Relaxed point defects in AgCuIn2S4 (I-4)

Each is one defect in a periodic cell, named by the atoms that it adds and removes. Nearby atoms may have rearranged, and its site needn't be the most stable one. Unless it was free, the lattice is the bulk crystal's, which may come from another functional.

Ag in place of one S atom (Ag7Cu6In12S23, charge +1), relaxed in r2SCAN:
48
Lattice="2.8356 -8.5067 -5.6808 2.8356 8.5067 -5.6808 8.5067 -2.8356 5.6808" pbc="T T T"
Cu 5.619 -2.904 -8.454
In 8.429 -0.075 -8.439
Ag 6.981 2.059 -7.515
S 6.964 -4.267 -7.157
S 10.012 -1.547 -7.211
S 4.39 -1.46 -7.144
S 4.23 4.216 -7.125
In 5.885 0.132 -5.864
In 5.694 -5.804 -5.696
Ag 2.905 -2.939 -5.652
Ag 8.525 -2.914 -5.676
In 11.296 -0.032 -5.74
S 9.878 -4.409 -4.156
S 12.762 -1.378 -4.228
S 7.149 -1.332 -4.24
S 4.269 1.228 -4.242
S 9.843 1.254 -4.175
S 7.053 4.326 -4.178
S 7.118 -7.091 -4.125
S 4.256 -4.502 -4.066
S 4.143 6.925 -4.129
Cu 2.296 -5.256 -3.222
Cu 8.515 -5.756 -2.877
In 5.685 -2.783 -2.877
Cu 2.853 -0.044 -2.911
In 11.268 2.849 -2.862
Cu 8.479 5.611 -2.862
In 11.329 -2.899 -2.807
Cu 8.443 -0.054 -2.844
In 5.605 2.768 -2.842
S 7.173 -4.345 -1.574
S 1.53 1.297 -1.562
S 9.844 -7.075 -1.504
S 4.14 -1.381 -1.529
S 9.792 -1.401 -1.529
S 7.164 1.338 -1.518
S 9.78 4.295 -1.502
In 8.513 -2.894 -0.024
In 2.802 -2.798 -0.007
Ag 0.05 -0.061 -0.023
Ag 5.69 -0.038 0.007
In 8.49 2.781 0.003
Ag 11.282 -0.118 0.072
Ag 5.861 -5.468 0.198
S 9.975 -4.225 1.486
S 7.035 -1.593 1.493
S 9.959 1.477 1.522
In 8.493 -0.059 2.815

Ag in place of one S atom (Ag7Cu6In12S23, charge -1), loosely relaxed in r2SCAN:
48
Lattice="2.8356 -8.5067 -5.6808 2.8356 8.5067 -5.6808 8.5067 -2.8356 5.6808" pbc="T T T"
Cu 5.665 -2.739 -8.51
Ag 6.106 1.067 -7.811
S 10.074 -1.444 -7.309
S 6.987 -4.114 -7.156
S 4.593 -1.171 -7.174
S 4.252 4.148 -7.197
Ag 8.059 2.19 -6.111
Ag 2.978 -2.614 -5.861
In 5.742 -5.707 -5.714
Ag 8.623 -2.764 -5.73
In 5.678 5.557 -5.654
Ag 2.883 2.703 -5.566
Ag 2.878 8.345 -5.613
In 6.094 0.443 -5.185
S 7.348 -6.956 -4.342
S 4.237 -4.274 -4.322
S 9.797 1.278 -4.263
S 7.199 4.18 -4.255
S 12.801 -1.324 -4.208
S 4.332 6.915 -4.171
S 9.899 -4.33 -4.134
S 7.206 -1.492 -4.02
S 4.09 1.28 -3.88
Cu 2.514 -5.195 -3.26
In 11.241 2.777 -2.886
Cu 8.458 5.591 -2.925
In 5.704 -8.235 -2.846
Cu 8.49 -5.656 -2.817
In 5.671 -2.939 -2.778
In 11.346 -2.839 -2.774
Cu 8.53 -0.026 -2.805
In 5.639 2.891 -2.772
Cu 2.666 -0.099 -2.736
S 9.888 -6.997 -1.505
S 4.1 -1.473 -1.518
S 7.214 1.379 -1.504
S 9.802 4.288 -1.517
S 7.045 -4.523 -1.394
S 9.8 -1.416 -1.426
S 1.436 1.362 -1.432
In 8.494 -8.504 -0.083
Ag 5.722 -0.15 -0.106
In 8.443 -2.962 -0.012
In 8.516 2.823 0.038
S 9.946 -4.238 1.509
S 7.059 -1.569 1.511
S 10.011 1.533 1.547
In 8.516 -0.007 2.824

Ag in place of one S atom (Ag7Cu6In12S23, charge -3), loosely relaxed in r2SCAN:
48
Lattice="2.8356 -8.5067 -5.6808 2.8356 8.5067 -5.6808 8.5067 -2.8356 5.6808" pbc="T T T"
S 7.085 -1.285 -9.616
Cu 5.672 -2.685 -8.452
Ag 6.327 1.164 -8.119
S 10.064 -1.61 -7.441
S 7.04 -4.161 -7.23
S 4.194 4.319 -7.114
S 4.276 -1.622 -6.926
Ag 7.996 2.085 -6.135
In 5.772 -5.698 -5.743
Ag 8.556 -2.708 -5.712
In 11.24 -0.19 -5.721
In 5.76 0.264 -5.663
Ag 2.891 2.762 -5.565
Ag 2.845 8.404 -5.642
In 5.566 5.681 -5.413
S 7.494 -6.89 -4.481
S 7.246 4.056 -4.353
S 9.703 1.342 -4.346
S 4.327 -4.376 -4.179
S 9.942 -4.233 -4.138
S 7.14 -1.314 -4.121
S 12.854 -1.301 -4.053
S 4.13 1.276 -3.951
Cu 2.46 -5.035 -3.147
Cu 8.495 5.471 -3.03
Cu 8.502 -5.564 -2.864
Cu 8.607 -0.016 -2.871
In 11.178 2.776 -2.931
In 5.733 -2.824 -2.778
In 5.722 2.801 -2.83
In 11.504 -2.91 -2.674
Cu 2.757 -0.073 -2.716
In 6.055 -8.009 -2.638
S 9.728 -7.093 -1.574
S 4.064 -1.504 -1.47
S 9.874 -1.388 -1.479
S 7.28 1.339 -1.488
S 1.456 1.383 -1.455
S 9.796 4.313 -1.485
S 7.121 -4.422 -1.416
Ag 5.758 -0.241 -0.157
In 8.533 -2.915 -0.048
Ag 11.153 -5.891 0.125
In 8.501 2.854 0.055
S 7.103 -1.596 1.495
S 9.936 -4.174 1.569
S 10.014 1.576 1.561
In 8.499 0.023 2.825

Ag in place of one In atom (Ag7Cu6In11S24, charge -2), relaxed in r2SCAN:
48
Lattice="2.8356 -8.5067 -5.6808 2.8356 8.5067 -5.6808 8.5067 -2.8356 5.6808" pbc="T T T"
Cu 5.716 -2.841 -8.483
In 8.487 0.003 -8.526
Cu 5.652 2.829 -8.506
S 6.994 -4.184 -7.184
S 4.367 -1.47 -7.206
S 10.03 -1.45 -7.187
S 6.972 1.455 -7.179
S 4.344 4.214 -7.178
In 5.725 -5.599 -5.724
Ag 2.865 -2.836 -5.678
Ag 8.473 -2.848 -5.701
Ag 2.842 2.812 -5.653
Ag 8.482 2.868 -5.669
Ag 2.838 8.493 -5.682
In 5.592 0.042 -5.627
In 5.745 5.619 -5.632
S 7.124 -6.987 -4.166
S 9.889 -4.363 -4.196
S 7.13 -1.306 -4.178
S 12.799 -1.322 -4.17
S 4.134 1.28 -4.173
S 9.872 1.298 -4.178
S 7.193 4.383 -4.163
S 4.215 6.98 -4.176
S 4.203 -4.369 -4.146
Cu 8.515 -5.666 -2.853
In 5.66 -2.805 -2.851
Cu 2.794 -0.005 -2.856
Ag 5.684 2.796 -2.866
In 11.345 -2.874 -2.847
Cu 8.517 -0.016 -2.825
In 11.316 2.825 -2.824
S 9.845 -7.039 -1.522
S 7.19 -4.293 -1.531
S 4.122 -1.367 -1.519
S 9.838 -1.396 -1.527
S 7.217 1.298 -1.504
S 1.511 1.383 -1.486
S 9.813 4.3 -1.495
In 8.462 2.75 -0.054
In 8.516 -8.498 -0.01
In 8.502 -2.833 -0.008
Ag 5.673 0.008 -0.024
S 9.942 -4.178 1.511
S 7.07 -1.509 1.526
S 10.001 1.561 1.516
Cu 5.669 -2.818 2.833
In 8.561 0.017 2.809

Ag in place of one In atom (Ag7Cu6In11S24, charge -1, atomic moments summing to 0.8 μB), relaxed in r2SCAN:
48
Lattice="2.8356 -8.5067 -5.6808 2.8356 8.5067 -5.6808 8.5067 -2.8356 5.6808" pbc="T T T"
Cu 5.718 -2.853 -8.463
Cu 5.657 2.834 -8.511
S 7.008 -4.193 -7.181
S 4.362 -1.477 -7.206
S 10.027 -1.461 -7.187
S 6.984 1.462 -7.188
S 4.347 4.203 -7.178
In 5.718 -5.625 -5.709
Ag 2.853 -2.833 -5.668
Ag 8.463 -2.841 -5.691
In 5.604 0.054 -5.654
Ag 2.833 2.811 -5.652
Ag 2.841 8.49 -5.674
In 5.744 5.614 -5.647
S 7.137 -6.991 -4.167
S 4.209 -4.367 -4.157
S 9.881 -4.363 -4.195
S 7.127 -1.302 -4.191
S 12.805 -1.321 -4.169
S 4.135 1.277 -4.177
S 9.876 1.303 -4.179
S 7.19 4.377 -4.155
S 4.222 6.97 -4.176
In 5.662 -8.507 -2.851
In 11.341 -2.863 -2.862
Ag 5.667 2.803 -2.893
Cu 8.513 -5.669 -2.849
In 5.661 -2.814 -2.85
Cu 2.809 -0.005 -2.85
Cu 8.486 0.004 -2.823
In 11.328 2.826 -2.823
S 9.839 -7.036 -1.513
S 7.192 -4.291 -1.53
S 4.132 -1.368 -1.521
S 9.825 -1.376 -1.53
S 7.197 1.323 -1.503
S 1.517 1.374 -1.488
S 9.82 4.299 -1.494
In 8.518 -8.507 -0.011
Ag 5.651 -5.64 0.011
In 8.493 -2.831 -0.003
Ag 5.681 -0.001 -0.02
In 8.477 2.767 -0.043
S 9.945 -4.168 1.509
S 7.064 -1.499 1.527
S 9.997 1.549 1.521
Cu 5.669 -2.825 2.825
In 8.549 0.015 2.832

Cu in place of one S atom (Ag6Cu7In12S23, charge +1), relaxed in r2SCAN:
48
Lattice="2.8356 -8.5067 -5.6808 2.8356 8.5067 -5.6808 8.5067 -2.8356 5.6808" pbc="T T T"
Cu 5.653 -2.854 -8.488
In 8.435 0.031 -8.393
Cu 6.952 1.924 -7.407
S 6.98 -4.223 -7.167
S 10.025 -1.495 -7.202
S 4.43 -1.414 -7.156
S 4.296 4.2 -7.099
In 5.864 0.169 -5.807
In 5.707 -5.756 -5.697
Ag 2.913 -2.852 -5.707
Ag 8.533 -2.867 -5.68
S 7.161 -1.302 -4.219
S 12.813 -1.348 -4.183
S 4.249 1.251 -4.194
S 9.872 1.268 -4.165
S 7.102 4.314 -4.176
S 7.127 -7.046 -4.129
S 4.257 -4.415 -4.133
S 9.883 -4.377 -4.145
S 4.204 6.978 -4.108
Cu 2.496 -5.327 -3.107
Cu 8.517 -5.73 -2.872
In 5.691 -2.777 -2.869
Cu 2.837 -0.033 -2.867
In 11.344 -2.868 -2.803
Cu 8.478 -0.038 -2.826
In 5.627 2.792 -2.822
In 11.31 2.832 -2.835
Cu 8.493 5.629 -2.837
S 7.16 -4.349 -1.558
S 9.858 -7.054 -1.497
S 4.155 -1.371 -1.512
S 9.798 -1.403 -1.503
S 1.531 1.328 -1.54
S 7.184 1.351 -1.504
S 9.811 4.302 -1.495
In 8.507 -8.528 -0.033
In 8.497 -2.895 -0.004
In 2.838 -2.783 0.031
Ag 0.061 -0.051 -0.002
Ag 5.691 -0.018 0.017
In 8.5 2.811 0.015
Ag 5.774 -5.589 0.105
Ag 11.288 -0.096 0.073
S 9.98 -4.212 1.5
S 7.039 -1.566 1.508
S 9.979 1.511 1.529
In 8.51 -0.03 2.819

Cu in place of one S atom (Ag6Cu7In12S23, charge -1), loosely relaxed in r2SCAN:
48
Lattice="2.8356 -8.5067 -5.6808 2.8356 8.5067 -5.6808 8.5067 -2.8356 5.6808" pbc="T T T"
Cu 5.653 -2.75 -8.519
Cu 5.768 0.419 -8.177
S 9.995 -1.334 -7.3
S 6.967 -4.136 -7.159
S 4.523 -1.188 -7.209
S 4.351 4.079 -7.212
Ag 2.976 -2.677 -5.753
In 5.732 -5.693 -5.686
Ag 8.588 -2.725 -5.748
Ag 8.31 2.583 -5.705
In 5.743 5.525 -5.707
Ag 2.882 2.748 -5.585
Ag 2.927 8.371 -5.648
In 6.327 0.693 -5.525
S 4.303 6.82 -4.266
S 7.198 -6.986 -4.195
S 9.83 -4.365 -4.196
S 4.222 -4.343 -4.234
S 12.761 -1.439 -4.199
S 7.162 -1.365 -4.149
S 4.226 1.265 -4.071
S 9.897 1.253 -4.137
S 7.196 4.296 -4.109
Cu 2.655 -5.536 -3.132
In 5.704 -2.85 -2.869
In 5.42 -8.24 -2.837
Cu 8.492 -5.669 -2.817
In 11.214 -2.884 -2.784
Cu 8.477 -0.053 -2.794
Cu 2.81 -0.029 -2.805
In 11.35 2.781 -2.815
In 5.61 2.86 -2.792
Cu 8.478 5.697 -2.806
S 9.897 -6.98 -1.487
S 4.148 -1.442 -1.522
S 1.504 1.363 -1.478
S 7.176 1.363 -1.493
S 9.824 4.279 -1.511
S 7.074 -4.438 -1.434
S 9.764 -1.409 -1.408
In 8.503 -8.492 -0.065
In 8.432 -2.936 0.037
Ag 5.66 -0.063 -0.012
In 8.506 2.814 0.008
S 9.978 -4.191 1.536
S 7.044 -1.536 1.542
S 9.991 1.533 1.533
In 8.525 0.002 2.84

Cu in place of one S atom (Ag6Cu7In12S23, charge -3), loosely relaxed in r2SCAN:
48
Lattice="2.8356 -8.5067 -5.6808 2.8356 8.5067 -5.6808 8.5067 -2.8356 5.6808" pbc="T T T"
Cu 6.213 0.391 -8.841
Cu 5.589 -2.69 -8.49
Cu 5.674 2.745 -8.338
S 9.985 -1.479 -7.38
S 6.943 -4.15 -7.189
S 4.362 4.133 -7.109
S 4.299 -1.46 -7.029
In 5.917 0.746 -6.089
Ag 8.273 2.446 -5.82
In 5.723 -5.676 -5.652
Ag 8.46 -2.631 -5.701
In 11.261 -0.177 -5.747
Ag 2.901 8.311 -5.714
Ag 2.87 -2.967 -5.589
Ag 2.8 2.792 -5.559
In 5.664 5.668 -5.579
S 7.36 -6.926 -4.344
S 7.011 -1.139 -4.281
S 9.836 -4.261 -4.193
S 9.897 1.254 -4.166
S 7.19 4.192 -4.215
S 12.788 -1.362 -4.114
S 4.162 1.289 -4.082
S 4.234 -4.473 -4.041
S 4.294 7.007 -4.013
In 5.767 -2.776 -2.928
Cu 8.491 -0.073 -2.891
Cu 8.468 5.596 -2.906
Cu 8.501 -5.61 -2.822
Cu 2.815 -0.022 -2.781
In 11.355 2.717 -2.823
In 5.596 2.818 -2.824
In 11.355 -2.914 -2.743
In 5.804 -7.671 -2.341
S 9.786 -7.067 -1.481
S 4.141 -1.449 -1.508
S 9.802 -1.381 -1.474
S 1.492 1.38 -1.461
S 7.211 1.367 -1.529
S 9.816 4.243 -1.517
S 7.145 -4.333 -1.433
Ag 5.735 -0.137 -0.063
In 8.536 -2.906 0.022
In 8.436 2.845 0.025
S 7.086 -1.572 1.538
S 9.927 1.567 1.55
S 9.98 -4.205 1.582
In 8.491 0.012 2.871

Cu in place of one S atom (Ag6Cu7In12S23, charge -2, atomic moments summing to 0.6 μB), loosely relaxed in r2SCAN:
48
Lattice="2.8356 -8.5067 -5.6808 2.8356 8.5067 -5.6808 8.5067 -2.8356 5.6808" pbc="T T T"
Cu 6.231 0.445 -8.897
Cu 5.584 -2.756 -8.484
Cu 5.683 2.854 -8.427
S 10.029 -1.453 -7.315
S 6.962 -4.154 -7.176
S 4.408 -1.362 -7.059
S 4.342 4.149 -7.12
In 5.937 0.634 -5.894
Ag 8.145 2.385 -5.921
In 5.746 -5.694 -5.65
Ag 8.487 -2.671 -5.703
In 11.326 -0.104 -5.723
Ag 2.89 8.311 -5.74
Ag 2.932 -2.85 -5.632
Ag 2.806 2.78 -5.582
In 5.653 5.674 -5.59
S 7.397 -6.925 -4.329
S 9.854 -4.267 -4.159
S 7.047 -1.229 -4.217
S 9.854 1.268 -4.214
S 7.167 4.218 -4.226
S 4.251 -4.42 -4.104
S 12.814 -1.342 -4.062
S 4.129 1.285 -4.055
S 4.259 6.979 -4.033
In 5.739 -2.802 -2.876
Cu 8.505 -0.068 -2.876
Cu 8.457 5.598 -2.899
Cu 8.498 -5.596 -2.795
Cu 2.784 -0.041 -2.768
In 11.321 2.726 -2.839
In 5.593 2.829 -2.835
In 11.338 -2.888 -2.724
In 5.809 -7.822 -2.47
S 9.835 -7.023 -1.468
S 4.132 -1.437 -1.493
S 7.213 1.377 -1.546
S 9.794 4.247 -1.525
S 7.083 -4.388 -1.407
S 9.773 -1.401 -1.449
S 1.491 1.378 -1.448
Ag 5.76 -0.129 -0.084
In 8.484 -2.93 0.033
In 8.435 2.84 0.031
S 7.066 -1.564 1.548
S 9.932 1.554 1.547
S 9.968 -4.211 1.571
In 8.498 0.005 2.868

Cu in place of one In atom (Ag6Cu7In11S24, charge -2), loosely relaxed in r2SCAN:
48
Lattice="2.8356 -8.5067 -5.6808 2.8356 8.5067 -5.6808 8.5067 -2.8356 5.6808" pbc="T T T"
Cu 5.652 -2.787 -8.454
Cu 5.73 2.8 -8.458
In 8.403 0.066 -8.441
S 7.013 -4.217 -7.205
S 10.002 -1.455 -7.202
S 4.353 4.199 -7.183
S 4.458 -1.391 -7.088
S 6.863 1.365 -7.08
Ag 8.436 2.781 -5.765
Ag 2.847 -8.493 -5.666
In 5.685 -5.649 -5.681
Ag 2.911 -2.809 -5.739
Cu 5.657 -0.014 -5.699
In 11.327 -0.031 -5.668
Ag 8.453 -2.784 -5.616
Ag 2.874 2.775 -5.605
S 7.034 -1.206 -4.29
S 4.297 1.195 -4.289
S 7.118 -7.004 -4.157
S 4.222 -4.356 -4.152
S 9.882 -4.34 -4.153
S 9.865 1.321 -4.175
S 7.138 4.333 -4.153
S 4.215 6.974 -4.166
S 12.813 -1.303 -4.143
In 5.74 -2.751 -2.937
Cu 8.467 -0.071 -2.916
Cu 2.873 0.035 -2.917
In 5.599 2.736 -2.929
Cu 8.492 -5.666 -2.832
In 11.432 -2.903 -2.75
In 11.346 2.824 -2.846
Cu 8.492 5.672 -2.831
S 9.817 -7.048 -1.493
S 7.168 -4.287 -1.507
S 4.144 -1.371 -1.533
S 9.834 -1.365 -1.533
S 1.534 1.373 -1.524
S 7.201 1.357 -1.533
S 9.826 4.301 -1.5
In 2.863 -2.84 0.002
In 8.528 -2.834 -0.026
Ag 5.662 0.004 -0.016
In 8.47 2.831 -0.003
S 9.974 -4.161 1.506
S 7.054 -1.525 1.513
S 9.973 1.541 1.515
In 8.516 0.014 2.839

Cu in place of one In atom (Ag6Cu7In11S24, charge -1, atomic moments summing to 0.9 μB), loosely relaxed in r2SCAN:
48
Lattice="2.8356 -8.5067 -5.6808 2.8356 8.5067 -5.6808 8.5067 -2.8356 5.6808" pbc="T T T"
Cu 5.642 -2.788 -8.455
In 8.429 0.049 -8.462
Cu 5.735 2.798 -8.46
S 7.017 -4.218 -7.215
S 10.003 -1.463 -7.195
S 4.355 4.185 -7.174
S 4.436 -1.382 -7.104
S 6.887 1.355 -7.096
Ag 8.448 2.784 -5.78
Ag 2.847 -8.499 -5.665
In 5.691 -5.656 -5.68
Ag 2.905 -2.808 -5.733
Cu 5.651 -0.009 -5.69
In 11.332 -0.022 -5.675
Ag 8.45 -2.777 -5.613
Ag 2.87 2.764 -5.6
S 7.031 -1.171 -4.284
S 4.297 1.163 -4.269
S 7.123 -7.003 -4.156
S 4.228 -4.355 -4.156
S 9.871 -4.336 -4.162
S 12.818 -1.302 -4.151
S 9.868 1.326 -4.182
S 7.148 4.327 -4.161
S 4.217 6.973 -4.167
In 5.708 -2.741 -2.92
Cu 8.47 -0.07 -2.909
Cu 2.862 0.041 -2.9
In 5.634 2.74 -2.92
Cu 8.492 -5.665 -2.833
In 11.416 -2.883 -2.783
In 11.348 2.818 -2.842
Cu 8.49 5.668 -2.831
S 9.82 -7.039 -1.498
S 7.162 -4.269 -1.532
S 4.133 -1.363 -1.522
S 9.832 -1.364 -1.526
S 1.532 1.374 -1.519
S 7.206 1.351 -1.521
S 9.831 4.3 -1.501
In 2.858 -2.849 0.006
In 8.513 -2.84 -0.018
Ag 5.66 0 -0.008
In 8.484 2.838 -0.003
S 9.968 -4.166 1.503
S 7.048 -1.524 1.516
S 9.983 1.532 1.519
In 8.506 0.01 2.844

In in place of one S atom (Ag6Cu6In13S23, charge +1), loosely relaxed in r2SCAN:
48
Lattice="2.8356 -8.5067 -5.6808 2.8356 8.5067 -5.6808 8.5067 -2.8356 5.6808" pbc="T T T"
Cu 5.631 -2.821 -8.508
S 10.03 -1.522 -7.285
In 6.998 1.757 -7.326
S 6.958 -4.165 -7.165
S 4.39 -1.441 -7.131
S 4.231 4.141 -7.133
In 5.72 -5.76 -5.751
Ag 2.863 -2.905 -5.722
Ag 8.509 -2.789 -5.691
In 5.612 5.63 -5.678
Ag 2.822 8.4 -5.605
In 5.531 0.19 -5.521
S 7.398 -7.018 -4.452
S 4.259 -4.425 -4.184
S 9.88 -4.309 -4.195
S 7.074 -1.314 -4.195
S 12.779 -1.339 -4.181
S 9.845 1.223 -4.227
S 7.042 4.291 -4.149
S 4.242 6.949 -4.132
S 3.995 1.294 -3.944
Cu 2.486 -5.292 -3.153
In 5.883 -8.433 -3.067
Cu 8.527 -5.712 -2.942
In 5.672 -2.823 -2.859
Cu 8.487 -0.079 -2.88
Cu 8.506 5.588 -2.88
In 11.343 -2.88 -2.792
In 5.578 2.789 -2.762
In 11.246 2.781 -2.847
Cu 2.664 -0.121 -2.746
S 9.817 -7.059 -1.553
S 7.18 -4.391 -1.591
S 7.234 1.359 -1.574
S 4.089 -1.456 -1.521
S 9.78 -1.412 -1.515
S 1.418 1.319 -1.459
S 9.802 4.278 -1.502
Ag 5.829 -0.216 -0.191
In 8.492 -8.568 -0.104
In 8.531 -2.936 -0.016
In 8.466 2.809 0.008
Ag 11.258 -0.118 0.077
Ag 5.877 -5.429 0.219
S 9.953 -4.286 1.513
S 7.064 -1.614 1.484
S 9.955 1.529 1.531
In 8.499 -0.041 2.805

In in place of one S atom (Ag6Cu6In13S23, charge +3), relaxed in r2SCAN:
48
Lattice="2.8356 -8.5067 -5.6808 2.8356 8.5067 -5.6808 8.5067 -2.8356 5.6808" pbc="T T T"
Cu 5.754 -2.873 -8.571
In 6.531 0.984 -7.988
S 4.499 -1.264 -7.398
S 6.98 -4.194 -7.19
S 4.253 4.093 -7.224
S 10.099 -1.555 -7.09
Ag 3 -2.625 -5.776
In 5.63 5.526 -5.813
In 5.665 -5.701 -5.746
Ag 8.39 -2.788 -5.689
Ag 2.853 8.448 -5.638
In 5.007 -0.513 -5.094
S 4.251 -4.277 -4.243
S 9.829 -4.31 -4.236
S 12.767 -1.328 -4.25
S 4.299 6.952 -4.209
S 7.189 -6.824 -4.105
S 7.063 -1.351 -4.103
S 9.826 1.207 -4.15
S 4.039 1.456 -4.127
S 7.063 4.388 -4.126
In 6.415 -9.026 -3.416
Cu 2.526 -5.287 -3.259
In 11.195 -2.766 -2.904
In 11.284 2.798 -2.877
Cu 8.672 -5.638 -2.794
Cu 2.841 -0.033 -2.821
Cu 8.378 -0.004 -2.789
In 5.67 2.813 -2.786
Cu 8.546 5.634 -2.799
In 5.739 -2.958 -2.702
S 9.969 -6.98 -1.485
S 4.154 -1.425 -1.504
S 9.708 -1.381 -1.521
S 1.496 1.306 -1.479
S 9.845 4.266 -1.5
S 7.237 -4.429 -1.445
S 7.111 1.326 -1.438
In 8.514 -8.381 -0.09
In 8.494 -2.865 0.045
Ag 11.149 0.002 -0.045
In 8.48 2.828 -0.004
Ag 5.543 -0.026 0.1
Ag 5.927 -5.406 0.382
S 9.986 -4.199 1.515
S 7.042 -1.517 1.534
S 9.973 1.569 1.527
In 8.565 -0.02 2.828

In in place of one S atom (Ag6Cu6In13S23, charge -1), loosely relaxed in r2SCAN:
48
Lattice="2.8356 -8.5067 -5.6808 2.8356 8.5067 -5.6808 8.5067 -2.8356 5.6808" pbc="T T T"
Cu 5.655 -2.847 -8.513
In 8.287 0.104 -8.498
S 6.981 -4.234 -7.2
S 4.402 -1.46 -7.178
S 9.984 -1.465 -7.249
S 4.2 4.182 -7.237
In 7.054 2.284 -7.129
In 11.29 -0.057 -5.762
In 5.743 -5.757 -5.702
Ag 8.501 -2.816 -5.726
In 5.902 0.117 -5.706
In 5.641 5.545 -5.695
Ag 2.861 8.436 -5.637
Ag 2.924 2.716 -5.543
S 4.23 -4.27 -4.38
S 7.235 -7.053 -4.271
S 9.901 -4.341 -4.188
S 12.814 -1.306 -4.212
S 9.811 1.22 -4.191
S 4.191 6.858 -4.233
S 7.134 -1.448 -4.097
S 4.165 1.163 -4.045
S 7.061 4.38 -4.009
Cu 2.532 -5.22 -3.262
Cu 8.531 -5.722 -2.94
In 11.21 2.831 -2.873
In 5.658 -2.925 -2.826
In 11.408 -2.882 -2.827
Cu 2.777 -0.094 -2.758
Cu 8.494 -0.125 -2.823
In 5.604 2.727 -2.819
Cu 8.528 5.69 -2.778
S 9.808 -7.074 -1.539
S 7.307 -4.329 -1.523
S 4.129 -1.486 -1.488
S 9.91 -1.375 -1.498
S 1.48 1.325 -1.479
S 7.222 1.311 -1.53
S 9.787 4.287 -1.465
Ag 11.266 -5.581 -0.12
Ag 5.705 -0.101 -0.064
In 8.588 -2.825 -0.008
In 8.481 2.773 0.019
Ag 6.028 -5.253 0.404
S 9.948 -4.212 1.545
S 7.063 -1.578 1.51
S 9.975 1.47 1.516
In 8.513 -0.038 2.843

In in place of one S atom (Ag6Cu6In13S23, charge -3), loosely relaxed in r2SCAN:
48
Lattice="2.8356 -8.5067 -5.6808 2.8356 8.5067 -5.6808 8.5067 -2.8356 5.6808" pbc="T T T"
Cu 5.649 -2.845 -8.515
In 8.355 0.148 -8.342
S 9.984 -1.569 -7.329
S 6.989 -4.251 -7.214
S 4.222 -1.657 -7.154
S 4.169 4.322 -7.243
In 6.928 2.185 -7.112
In 5.708 0.055 -5.881
In 5.738 -5.736 -5.68
Ag 8.483 -2.798 -5.71
In 11.253 -0.208 -5.721
Ag 3.002 2.769 -5.586
In 5.654 5.546 -5.637
Ag 2.911 8.425 -5.584
S 7.237 -7.046 -4.275
S 4.262 -4.303 -4.276
S 9.878 -4.341 -4.194
S 7.109 -1.329 -4.174
S 9.852 1.245 -4.202
S 12.889 -1.302 -4.141
S 7.18 4.291 -4.094
S 4.241 6.893 -4.148
S 4.148 1.18 -4.037
Cu 2.545 -5.247 -3.123
Cu 8.516 -5.729 -2.919
Cu 8.514 -0.077 -2.88
In 5.652 2.738 -2.864
In 11.138 2.921 -2.869
In 11.438 -2.889 -2.844
In 5.707 -2.836 -2.839
Cu 2.772 -0.07 -2.73
S 7.392 -4.219 -1.56
S 9.733 -7.135 -1.532
S 4.123 -1.461 -1.47
S 9.954 -1.303 -1.544
S 1.473 1.348 -1.461
S 7.236 1.319 -1.515
S 9.755 4.393 -1.391
Ag 5.72 -0.104 -0.056
Ag 11.137 -5.785 0.044
In 8.667 -2.763 -0.034
In 8.484 2.806 0.017
Ag 6.044 -5.436 0.128
S 7.108 -1.57 1.49
S 9.977 1.473 1.494
S 9.951 -4.158 1.554
Cu 5.703 -2.847 2.787
In 8.504 -0.005 2.859

In in place of one S atom (Ag6Cu6In13S23, charge +2, atomic moments summing to 0.7 μB), relaxed in r2SCAN:
48
Lattice="2.8356 -8.5067 -5.6808 2.8356 8.5067 -5.6808 8.5067 -2.8356 5.6808" pbc="T T T"
Cu 5.633 -2.842 -8.515
In 6.988 1.826 -7.336
S 6.96 -4.177 -7.17
S 10.044 -1.549 -7.245
S 4.389 -1.444 -7.172
S 4.239 4.142 -7.133
In 5.707 -5.756 -5.755
Ag 2.868 -2.898 -5.735
Ag 8.504 -2.822 -5.689
In 5.624 5.641 -5.699
Ag 2.831 8.418 -5.636
In 5.515 0.064 -5.52
S 7.314 -7.015 -4.343
S 4.262 -4.413 -4.182
S 9.882 -4.321 -4.193
S 7.11 -1.319 -4.192
S 12.796 -1.342 -4.191
S 9.84 1.231 -4.216
S 7.052 4.296 -4.168
S 4.216 6.94 -4.147
S 4.034 1.286 -3.994
Cu 2.485 -5.286 -3.16
In 5.878 -8.566 -3.048
Cu 8.54 -5.704 -2.936
Cu 8.471 -0.058 -2.853
In 11.255 2.79 -2.854
Cu 8.505 5.583 -2.875
In 11.326 -2.855 -2.812
In 5.68 -2.819 -2.846
Cu 2.682 -0.105 -2.764
In 5.594 2.795 -2.772
S 7.186 -4.385 -1.586
S 9.825 -7.057 -1.549
S 4.111 -1.43 -1.518
S 9.774 -1.404 -1.515
S 1.438 1.322 -1.486
S 7.205 1.361 -1.546
S 9.806 4.281 -1.505
In 8.501 -8.544 -0.086
Ag 5.786 -0.146 -0.127
In 8.523 -2.918 -0.009
In 8.48 2.811 0.01
Ag 11.251 -0.114 0.068
Ag 5.875 -5.442 0.204
S 9.958 -4.276 1.5
S 7.045 -1.603 1.486
S 9.961 1.519 1.525
In 8.493 -0.039 2.795
